Relaxed structures: Fr3RbAu4

In Fr3RbAu4, every Au atom was replaced by Cu or Ag. Each began in the structure of Fr3RbAu4, and the atoms and the lattice relaxed within its symmetry.

Fr3RbAu4 (Pmmm), relaxed in PBEsol:
{"group": "Pmmm", "cell": {"a": 4.173, "b": 5.901, "c": 11.773}, "sites": [["Au", "1f", 0.5, 0.5, 0], ["Au", "1h", 0.5, 0.5, 0.5], ["Au", "2s", 0.5, 0, 0.2584], ["Fr", "1a", 0, 0, 0], ["Fr", "2r", 0, 0.5, 0.252], ["Rb", "1c", 0, 0, 0.5]]}

Fr3RbAu4 (Pmmm), relaxed in r2SCAN+SOC:
{"group": "Pmmm", "cell": {"a": 4.272, "b": 6.041, "c": 12.052}, "sites": [["Au", "1f", 0.5, 0.5, 0], ["Au", "1h", 0.5, 0.5, 0.5], ["Au", "2s", 0.5, 0, 0.26], ["Fr", "1a", 0, 0, 0], ["Fr", "2r", 0, 0.5, 0.2527], ["Rb", "1c", 0, 0, 0.5]]}

Fr3RbAu4 (Pmmm), relaxed in HSE06:
{"group": "Pmmm", "cell": {"a": 4.382, "b": 6.206, "c": 12.373}, "sites": [["Au", "1f", 0.5, 0.5, 0], ["Au", "1h", 0.5, 0.5, 0.5], ["Au", "2s", 0.5, 0, 0.2604], ["Fr", "1a", 0, 0, 0], ["Fr", "2r", 0, 0.5, 0.2528], ["Rb", "1c", 0, 0, 0.5]]}

Fr3RbCu4 (Pmmm), relaxed in PBEsol:
{"group": "Pmmm", "cell": {"a": 4.156, "b": 5.878, "c": 11.742}, "sites": [["Cu", "1f", 0.5, 0.5, 0], ["Cu", "1h", 0.5, 0.5, 0.5], ["Cu", "2s", 0.5, 0, 0.2581], ["Fr", "1a", 0, 0, 0], ["Fr", "2r", 0, 0.5, 0.2514], ["Rb", "1c", 0, 0, 0.5]]}

Fr3RbCu4 (Pmmm), relaxed in r2SCAN+SOC:
{"group": "Pmmm", "cell": {"a": 4.293, "b": 6.08, "c": 12.14}, "sites": [["Cu", "1f", 0.5, 0.5, 0], ["Cu", "1h", 0.5, 0.5, 0.5], ["Cu", "2s", 0.5, 0, 0.2597], ["Fr", "1a", 0, 0, 0], ["Fr", "2r", 0, 0.5, 0.2523], ["Rb", "1c", 0, 0, 0.5]]}

Fr3RbCu4 (Pmmm), relaxed in HSE06:
{"group": "Pmmm", "cell": {"a": 4.426, "b": 6.281, "c": 12.537}, "sites": [["Cu", "1f", 0.5, 0.5, 0], ["Cu", "1h", 0.5, 0.5, 0.5], ["Cu", "2s", 0.5, 0, 0.2599], ["Fr", "1a", 0, 0, 0], ["Fr", "2r", 0, 0.5, 0.252], ["Rb", "1c", 0, 0, 0.5]]}

Fr3RbAg4 (Pmmm), relaxed in PBEsol:
{"group": "Pmmm", "cell": {"a": 4.298, "b": 6.1, "c": 12.186}, "sites": [["Ag", "1f", 0.5, 0.5, 0], ["Ag", "1h", 0.5, 0.5, 0.5], ["Ag", "2s", 0.5, 0, 0.2599], ["Fr", "1a", 0, 0, 0], ["Fr", "2r", 0, 0.5, 0.2509], ["Rb", "1c", 0, 0, 0.5]]}

Fr3RbAg4 (Pmmm), relaxed in r2SCAN+SOC:
{"group": "Pmmm", "cell": {"a": 4.417, "b": 6.269, "c": 12.519}, "sites": [["Ag", "1f", 0.5, 0.5, 0], ["Ag", "1h", 0.5, 0.5, 0.5], ["Ag", "2s", 0.5, 0, 0.2611], ["Fr", "1a", 0, 0, 0], ["Fr", "2r", 0, 0.5, 0.2518], ["Rb", "1c", 0, 0, 0.5]]}

Fr3RbAg4 (Pmmm), relaxed in HSE06:
{"group": "Pmmm", "cell": {"a": 4.551, "b": 6.469, "c": 12.913}, "sites": [["Ag", "1f", 0.5, 0.5, 0], ["Ag", "1h", 0.5, 0.5, 0.5], ["Ag", "2s", 0.5, 0, 0.2617], ["Fr", "1a", 0, 0, 0], ["Fr", "2r", 0, 0.5, 0.252], ["Rb", "1c", 0, 0, 0.5]]}

Fr3RbCu4 (Pmmm), held on the lattice of Fr3RbAu4, relaxed in r2SCAN:
{"group": "Pmmm", "cell": {"a": 4.292, "b": 6.071, "c": 12.102}, "sites": [["Cu", "1f", 0.5, 0.5, 0], ["Cu", "1h", 0.5, 0.5, 0.5], ["Cu", "2s", 0.5, 0, 0.2615], ["Fr", "1a", 0, 0, 0], ["Fr", "2r", 0, 0.5, 0.2525], ["Rb", "1c", 0, 0, 0.5]]}

Fr3RbCu4 (Pmmm), held on the lattice of Fr3RbAu4, relaxed in PBEsol:
{"group": "Pmmm", "cell": {"a": 4.178, "b": 5.902, "c": 11.775}, "sites": [["Cu", "1f", 0.5, 0.5, 0], ["Cu", "1h", 0.5, 0.5, 0.5], ["Cu", "2s", 0.5, 0, 0.2583], ["Fr", "1a", 0, 0, 0], ["Fr", "2r", 0, 0.5, 0.2519], ["Rb", "1c", 0, 0, 0.5]]}

Fr3RbCu4 (Pmmm), held on the lattice of Fr3RbAu4, relaxed in r2SCAN+SOC:
{"group": "Pmmm", "cell": {"a": 4.275, "b": 6.042, "c": 12.051}, "sites": [["Cu", "1f", 0.5, 0.5, 0], ["Cu", "1h", 0.5, 0.5, 0.5], ["Cu", "2s", 0.5, 0, 0.2602], ["Fr", "1a", 0, 0, 0], ["Fr", "2r", 0, 0.5, 0.2524], ["Rb", "1c", 0, 0, 0.5]]}

Fr3RbCu4 (Pmmm), held on the lattice of Fr3RbAu4, relaxed in HSE06:
{"group": "Pmmm", "cell": {"a": 4.385, "b": 6.206, "c": 12.37}, "sites": [["Cu", "1f", 0.5, 0.5, 0], ["Cu", "1h", 0.5, 0.5, 0.5], ["Cu", "2s", 0.5, 0, 0.261], ["Fr", "1a", 0, 0, 0], ["Fr", "2r", 0, 0.5, 0.2524], ["Rb", "1c", 0, 0, 0.5]]}
